Relaxed structures: P6/mmm TiB2(0001) on Fd-3m HfMo2(111)

3 cells of TiB2(0001) on 1 of HfMo2(111), with [01-10] along [10-1]; the film is strained by +1.7% and +1.7% in the plane and −0.1% along its normal. The learned potential PET-MAD placed the film on the substrate, for up to three pairs of terminations. DFT then relaxed up to 6 Å on each side of the interface, with the rest of the substrate held and the rest of the film rigid, and the same atoms of each slab alone.

The interface (24 B, 6 Hf, 12 Mo and 12 Ti atoms), relaxed in r2SCAN+rVV10:
54
Lattice="5.3282 0 0 -2.6641 4.6144 0 0 0 38.4" pbc="T T F"
Mo 1.289 0.737 7.42
Mo 4.044 0.738 7.419
Mo 2.661 3.127 7.428
Hf 0 3.077 8.894
Mo 2.664 1.537 9.475
Hf 5.326 0 10.013
Mo -1.331 2.306 11.613
Mo 1.331 2.306 11.613
Mo -0.002 4.61 11.611
Hf 0 0 13.23
Mo -0.001 3.076 13.753
Hf 2.662 1.538 14.363
Mo 0.001 1.514 15.93
Mo -1.351 3.855 15.934
Mo 1.352 3.855 15.93
Hf 2.67 1.534 17.898
Hf 0.003 3.073 18.291
Mo -2.662 4.612 18.355
B 1.781 0.013 19.894
B 3.55 0.013 19.894
B 0.904 1.53 19.895
B 4.427 1.531 19.894
B 1.79 3.064 19.895
B 3.542 3.063 19.894
Ti 2.666 1.536 21.492
Ti 0.001 3.074 21.493
Ti -2.663 4.612 21.484
B -0.886 1.536 23.088
B 0.888 1.535 23.088
B -1.775 3.075 23.087
B 1.778 3.076 23.088
B -0.888 4.613 23.087
B 0.889 4.612 23.088
Ti 2.665 1.536 24.684
Ti 0.001 3.074 24.684
Ti -2.663 4.613 24.684
B -0.887 1.536 26.291
B 0.889 1.536 26.291
B -1.775 3.074 26.291
B 1.777 3.074 26.291
B -0.887 4.613 26.291
B 0.889 4.613 26.291
Ti 2.664 1.536 27.879
Ti 0 3.074 27.879
Ti 2.664 4.612 27.879
B 0.886 1.536 29.503
B 4.439 1.535 29.504
B 1.775 3.073 29.504
B 3.55 3.074 29.503
B -0.889 4.611 29.504
B 0.886 4.612 29.503
Ti 2.662 1.535 31.049
Ti -0.002 3.073 31.049
Ti 2.662 4.611 31.049

The strained slab of P6/mmm TiB2(0001) alone (24 B and 12 Ti atoms), relaxed in r2SCAN+rVV10:
36
Lattice="5.3282 0 0 -2.6641 4.6144 0 0 0 25.6" pbc="T T F"
B 3.553 0.006 7.246
B 0.889 1.544 7.246
B 4.436 1.534 7.246
B -1.775 3.082 7.246
B 1.771 3.073 7.246
B -0.893 4.611 7.246
Ti 5.327 0.001 8.725
Ti 2.662 1.539 8.725
Ti -0.002 3.078 8.726
B 1.775 0.002 10.365
B 3.55 0.001 10.365
B -0.889 1.54 10.365
B 0.886 1.539 10.365
B 1.775 3.078 10.365
B 3.55 3.077 10.365
Ti -0.001 0.002 11.964
Ti 2.663 1.54 11.964
Ti -0.001 3.078 11.964
B 1.775 0.002 13.571
B 3.551 0.002 13.571
B -0.889 1.54 13.571
B 0.887 1.54 13.571
B -1.777 3.078 13.571
B 1.775 3.078 13.571
Ti 5.326 0.001 15.159
Ti 2.662 1.539 15.159
Ti -0.002 3.077 15.159
B 1.772 0 16.783
B 3.548 0.001 16.783
B 0.884 1.539 16.783
B 4.436 1.539 16.783
B 1.772 3.077 16.783
B 3.548 3.077 16.783
Ti 5.324 0 18.329
Ti 2.66 1.538 18.329
Ti -0.004 3.076 18.329

The interface (24 B, 6 Hf, 12 Mo and 12 Ti atoms), relaxed in r2SCAN+rVV10:
54
Lattice="5.3282 0 0 -2.6641 4.6144 0 0 0 38.4" pbc="T T F"
Hf 2.669 1.548 7.219
Mo 0.009 0.002 7.634
Hf 0.009 3.083 8.151
Mo 1.337 0.77 9.751
Mo 4.001 0.77 9.754
Mo 2.668 3.074 9.753
Hf 0.003 3.079 11.38
Mo 2.664 1.537 11.903
Hf 0 0 12.445
Mo -1.318 2.309 14.067
Mo 1.321 2.318 14.066
Mo -0.011 4.601 14.063
Hf 2.658 4.609 15.727
Mo -0.012 3.073 16.392
Hf 2.656 1.533 16.465
Mo 0.844 1.507 18.601
Mo -1.73 3.078 18.599
Mo 0.907 4.519 18.594
B 2.67 1.5 20.071
B 4.438 1.498 20.081
B 0.007 3.038 20.113
B 1.787 3.031 20.081
B -0.879 4.583 20.081
B 2.669 4.576 20.115
Ti 0.896 1.501 21.678
Ti 3.558 3.037 21.677
Ti 0.893 4.578 21.677
B 2.671 1.501 23.283
B 4.447 1.5 23.282
B 0.007 3.039 23.285
B 1.782 3.039 23.282
B -0.882 4.577 23.282
B 2.671 4.578 23.284
Ti 0.895 1.501 24.877
Ti 3.559 3.039 24.877
Ti 0.895 4.577 24.877
B 2.671 1.501 26.483
B 4.447 1.501 26.483
B 0.006 3.039 26.483
B 1.783 3.039 26.483
B -0.881 4.577 26.483
B 2.671 4.577 26.483
Ti 0.894 1.501 28.072
Ti 3.558 3.039 28.072
Ti 0.894 4.577 28.072
B 2.668 1.5 29.696
B 4.444 1.5 29.695
B 0.004 3.038 29.696
B 1.78 3.038 29.695
B -0.884 4.577 29.695
B 2.668 4.576 29.696
Ti 0.892 1.5 31.241
Ti 3.556 3.038 31.241
Ti 0.892 4.576 31.241
